Relaxed surfaces of CaSnN2 (Pna21)

Miller indices refer to the conventional cell with roughly a = 6.1 Å, b = 7.7 Å, c = 5.6 Å. A slab's termination, or an adsorbate's site, needn't be the most stable one. Unless it was free, the lattice is the bulk crystal's, which may come from another functional.

A (010) slab (8 Ca, 16 N and 8 Sn atoms), relaxed in r2SCAN with the first 12 atoms held:
32
Lattice="5.6034 0 0 0 6.1104 0 0 0 30.284" pbc="T T F"
N 4.957 2.758 12.954
Ca 5.603 0.503 13.106
Sn 2.895 2.631 13.139
N 2.41 0.609 13.293
N 2.41 3.664 14.879
Sn 2.895 5.686 15.033
Ca 5.603 3.559 15.066
N 4.957 5.813 15.218
N 2.156 0.297 16.808
Sn 0.093 0.425 16.993
Ca 2.801 2.552 16.96
N 5.212 2.446 17.147
N 3.046 5.621 8.803
N 2.332 0.461 8.94
Sn 5.454 0.322 9.106
Ca 2.88 2.913 9.162
N 5.05 2.331 9.513
N 5.246 5.476 11.018
Sn 0.064 3.429 11.14
N 2.156 3.339 11.33
Ca 2.8 5.609 11.311
N 5.223 5.504 18.743
Sn 0.105 3.476 18.9
Ca 2.797 5.597 18.91
N 2.163 3.356 19.032
N 4.966 2.778 20.718
Ca 5.594 0.499 20.769
Sn 2.861 2.652 20.838
N 2.407 0.627 20.928
N 2.242 3.758 22.447
Ca 0.04 3.473 22.817
Sn 2.672 5.782 22.83

A (100) slab (8 Ca, 16 N and 8 Sn atoms), relaxed in r2SCAN:
32
Lattice="5.6034 0 0 0 7.708 0 0 0 25.4039" pbc="T T F"
Ca 2.849 1.033 7.438
N 5.108 1.125 7.528
Sn 2.965 4.803 8.222
N 4.947 4.674 8.261
N 2.12 3.008 8.482
Sn 0.024 2.743 8.575
Ca 5.593 6.885 8.608
N 2.416 6.705 8.721
N 5.236 2.655 10.652
Ca 2.825 2.786 10.783
Sn 2.918 6.801 10.809
N 4.964 6.953 10.916
Ca 0.004 4.793 11.486
N 2.424 4.969 11.646
N 2.152 0.762 11.657
Sn 0.094 0.97 11.718
N 4.954 4.616 13.747
Sn 2.896 4.824 13.686
N 5.226 1.115 13.758
Ca 2.806 0.939 13.918
N 2.162 3.099 14.488
Sn 0.116 2.947 14.595
Ca 0.023 6.64 14.621
N 2.434 6.509 14.752
N 5.218 2.851 16.683
Ca 2.792 3.031 16.795
Sn 2.826 6.597 16.829
N 4.922 6.862 16.922
N 2.146 0.82 17.143
Sn 0.164 0.949 17.182
N 2.307 4.979 17.876
Ca 0.048 4.887 17.966

A (210) slab (16 Ca, 32 N and 16 Sn atoms), relaxed in r2SCAN with the first 25 atoms held:
64
Lattice="5.6034 0 0 0 16.5829 0 0 0 25.7502" pbc="T T F"
N 2.41 10.839 10.67
N 5.212 15.099 10.957
Ca 2.801 15.311 10.987
Ca 5.603 0.86 11.225
N 2.41 1.073 11.254
N 5.212 5.333 11.542
Ca 2.801 5.198 11.709
N 2.156 7.456 11.675
Sn 0.093 7.332 11.861
Sn 2.895 11.727 12.492
N 4.957 11.946 12.542
N 2.156 13.643 12.509
Sn 0.093 13.862 12.56
Sn 2.895 1.674 13.19
Ca 5.603 3.808 13.343
N 4.957 1.55 13.377
N 2.41 3.674 13.51
N 5.212 7.933 13.798
Ca 2.801 8.146 13.827
Ca 5.603 10.278 14.065
N 2.41 10.49 14.095
N 5.212 14.75 14.382
N 2.156 0.291 14.515
Ca 2.801 14.615 14.549
Sn 0.093 0.166 14.702
Ca 5.583 1.612 7.662
N 2.292 1.434 7.866
N 4.929 16.009 7.916
Sn 2.933 16.103 7.887
N 5.17 5.752 8.117
Ca 2.813 5.871 8.067
Ca 5.598 7.97 8.362
N 2.377 8.135 8.421
Ca 2.805 12.243 8.747
N 5.103 12.441 8.779
N 2.112 14.526 8.817
Sn 0.015 14.367 9.009
Sn 2.884 2.375 9.664
N 4.951 2.556 9.676
N 2.134 4.264 9.653
Sn 0.055 4.531 9.66
Sn 2.874 8.798 10.284
N 4.955 8.707 10.52
Ca 5.588 10.975 10.486
Sn 0.091 6.625 15.349
Sn 2.853 4.49 15.379
N 4.937 4.742 15.388
N 2.155 6.461 15.366
Sn 2.87 10.998 16.051
N 4.934 10.896 16.249
Ca 5.599 13.129 16.192
N 2.41 13 16.371
N 5.219 0.922 16.662
Ca 2.774 1.162 16.684
N 2.342 3.384 16.996
Ca 0.039 3.324 17.051
N 5.119 7.444 17.236
Sn 0.147 9.346 17.22
N 2.144 9.476 17.225
Ca 2.79 7.245 17.422
Sn 0.129 15.997 17.92
N 2.122 15.906 18.045
Sn 2.885 14.018 18.12
N 4.917 14.201 18.16

A (210) slab (32 Ca, 64 N and 32 Sn atoms), relaxed in r2SCAN with the first 52 atoms held:
128
Lattice="5.6034 0 0 0 33.1657 0 0 0 26.4484" pbc="T T F"
Ca 5.603 1.557 11.201
N 4.957 15.881 11.235
Ca 5.603 18.14 11.201
N 4.957 32.464 11.235
N 2.41 1.422 11.368
N 2.41 18.005 11.368
N 5.212 5.682 11.656
Ca 2.801 5.894 11.685
N 5.212 22.265 11.656
Ca 2.801 22.477 11.685
Ca 5.603 8.026 11.923
Ca 5.603 24.609 11.923
N 2.41 8.239 11.953
N 2.41 24.821 11.953
N 5.212 12.498 12.24
N 5.212 29.081 12.24
Ca 2.801 12.364 12.407
N 2.156 14.622 12.373
Ca 2.801 28.946 12.407
N 2.156 31.205 12.373
Sn 0.093 14.497 12.56
Sn 0.093 31.08 12.56
Sn 2.895 2.31 13.19
N 4.957 2.529 13.241
N 2.156 4.226 13.208
Sn 2.895 18.893 13.19
N 4.957 19.112 13.241
N 2.156 20.809 13.208
Sn 0.093 4.444 13.258
Sn 0.093 21.027 13.258
Sn 2.895 8.84 13.889
Sn 2.895 25.423 13.889
Ca 5.603 10.974 14.041
Ca 5.603 27.557 14.041
N 4.957 8.715 14.075
N 4.957 25.298 14.075
N 2.41 10.839 14.208
N 2.41 27.422 14.208
N 5.212 15.099 14.496
Ca 2.801 15.311 14.525
N 5.212 31.682 14.496
Ca 2.801 31.894 14.525
Ca 5.603 0.86 14.763
N 2.41 1.073 14.793
Ca 5.603 17.443 14.763
N 2.41 17.656 14.793
N 5.212 5.333 15.08
N 5.212 21.915 15.08
Ca 2.801 5.198 15.248
N 2.156 7.456 15.214
Ca 2.801 21.781 15.248
N 2.156 24.039 15.214
N 2.12 1.963 7.598
N 4.921 0.258 7.705
Sn 0.089 2.137 7.653
Sn 2.929 0.168 7.86
Ca 5.596 8.929 8.333
Ca 5.584 25.354 8.355
N 4.947 6.693 8.525
Sn 2.95 6.827 8.536
N 2.315 8.721 8.519
N 4.932 23.171 8.609
Sn 2.936 23.264 8.58
N 2.299 25.185 8.559
Ca 2.841 29.43 8.715
N 5.178 12.907 8.795
Ca 2.817 13.04 8.751
N 5.137 29.388 8.778
Ca 5.6 15.131 9.071
N 2.381 15.298 9.124
Ca 5.579 31.594 9.074
N 2.419 31.832 9.121
N 5.213 3.172 9.382
Ca 2.812 19.404 9.45
N 2.135 5.272 9.504
N 5.109 19.602 9.483
N 2.113 21.694 9.514
Ca 2.801 3.046 9.564
Sn 0.072 5.178 9.699
Sn 0.016 21.527 9.708
N 2.135 11.447 10.348
Sn 2.891 9.568 10.396
N 4.957 9.733 10.377
Sn 0.056 11.718 10.363
Sn 2.888 26.1 10.368
N 4.952 26.28 10.382
N 2.136 27.994 10.367
Sn 0.052 28.244 10.363
Sn 2.878 15.964 10.987
Sn 2.907 32.572 11.092
Sn 0.105 23.931 15.356
Sn 0.076 7.374 15.461
Sn 2.858 11.619 16.085
N 4.937 11.89 16.1
N 2.156 13.604 16.071
Sn 0.09 13.769 16.053
Sn 2.854 28.259 16.086
N 4.938 28.509 16.081
N 2.151 30.223 16.067
Sn 0.087 30.403 16.081
Sn 2.817 1.81 16.74
Sn 2.874 18.16 16.749
N 4.915 1.644 16.934
N 4.936 18.066 16.945
Ca 5.602 20.291 16.885
N 2.307 3.735 16.965
Ca 0.011 3.934 16.999
N 2.411 20.166 17.066
N 5.183 8.04 17.324
N 5.221 24.671 17.328
Ca 2.798 8.207 17.377
Ca 2.777 24.909 17.375
Ca 0.015 10.297 17.697
N 2.376 10.431 17.654
Ca 0.039 27.073 17.734
N 2.336 27.115 17.671
N 2.131 0.166 17.839
Sn 0.134 0.074 17.869
N 5.117 14.616 17.93
Sn 0.149 16.51 17.912
N 2.146 16.644 17.923
N 5.1 31.319 17.889
Ca 2.794 14.408 18.115
Ca 2.782 31.149 18.093
Sn 0.127 23.17 18.588
N 2.119 23.079 18.743
Sn 2.891 21.2 18.796
N 4.921 21.374 18.85
